Relaxed surfaces of Ag2ZnSiTe4 (I-42m)

Miller indices refer to the conventional cell with roughly a = 6.1 Å, c = 12.7 Å. A slab's termination, or an adsorbate's site, needn't be the most stable one. Unless it was free, the lattice is the bulk crystal's, which may come from another functional.

A (001) slab (4 Ag, 2 Si, 8 Te and 2 Zn atoms), relaxed in r2SCAN+rVV10 with the first 8 atoms held:
16
Lattice="6.0469 0 0 0 6.0469 0 0 0 25.5533" pbc="T T F"
Si 0 0 10.419
Zn 3.023 3.023 10.419
Te 4.595 1.452 11.916
Te 1.452 4.595 11.916
Ag 3.023 0 13.638
Ag 0 3.023 13.638
Te 1.571 1.571 15.359
Te 4.476 4.476 15.359
Ag 3.023 0 7.33
Ag 0 3.023 7.33
Te 1.495 1.495 8.849
Te 4.552 4.552 8.849
Si 3.023 3.023 16.898
Zn 0 0 16.955
Te 4.451 1.596 18.388
Te 1.596 4.451 18.388

A (102) slab (10 Ag, 5 Si, 20 Te and 5 Zn atoms), relaxed in r2SCAN+rVV10:
40
Lattice="6.0469 0 0 0 17.6643 0 0 0 23.4554" pbc="T T F"
Te 4.34 8.928 6.635
Te 4.277 17.637 6.93
Te 4.788 4.743 7.415
Te 4.636 13.655 7.391
Zn 3.373 6.961 7.889
Ag 3.571 11.154 7.909
Ag 3.581 2.369 8.002
Si 3.381 15.667 8.049
Ag 5.502 9.147 9.082
Ag 5.679 0.428 9.284
Te 1.277 6.958 9.518
Te 1.391 15.798 9.486
Te 1.371 2.601 9.581
Si 0.008 4.758 9.571
Te 1.462 11.251 9.636
Zn 0.002 13.423 9.673
Te 4.514 4.806 11.631
Zn 2.951 2.622 11.728
Ag 2.962 7.099 11.675
Te 4.428 9.417 11.673
Si 2.887 11.454 11.728
Te 4.514 0.438 11.825
Te 4.428 13.491 11.782
Ag 2.962 15.81 11.78
Zn 0.002 9.486 13.782
Te 1.462 11.658 13.82
Si 0.008 0.486 13.884
Te 1.371 2.643 13.874
Te 1.277 15.951 13.937
Te 1.391 7.11 13.97
Ag 5.679 4.816 14.171
Ag 5.502 13.762 14.374
Si 3.381 7.242 15.407
Ag 3.581 2.876 15.453
Ag 3.571 11.755 15.547
Zn 3.373 15.947 15.566
Te 4.788 0.501 16.04
Te 4.636 9.253 16.064
Te 4.277 5.272 16.525
Te 4.34 13.98 16.821

A (103) slab (6 Ag, 3 Si, 12 Te and 3 Zn atoms), relaxed in r2SCAN+rVV10 with the first 10 atoms held:
24
Lattice="6.0469 0 0 -3.0235 11.1227 0 0 0 24.4047" pbc="T T F"
Ag 3.023 10.52 10.205
Te 1.452 1.675 10.7
Si 0 3.726 11.08
Te 1.452 5.777 11.46
Ag 0 8.054 11.955
Te 1.571 10.235 12.519
Zn 3.023 1.26 12.83
Te 4.595 3.408 13.141
Ag 3.023 5.589 13.705
Te -1.571 7.867 14.2
Te 1.621 6.633 7.239
Te 1.509 10.672 7.781
Si 0.534 8.51 8.302
Te 4.886 4.08 8.868
Ag 3.6 1.705 9.063
Zn 3.074 5.926 9.353
Te -1.507 8.285 9.664
Si 3.144 10.003 14.526
Ag 0.508 3.907 14.843
Te 1.32 1.109 14.885
Zn 0.62 7.506 15.698
Ag 3.201 0.021 16.28
Te 1.9 5.443 16.378
Te 2.096 9.49 16.774
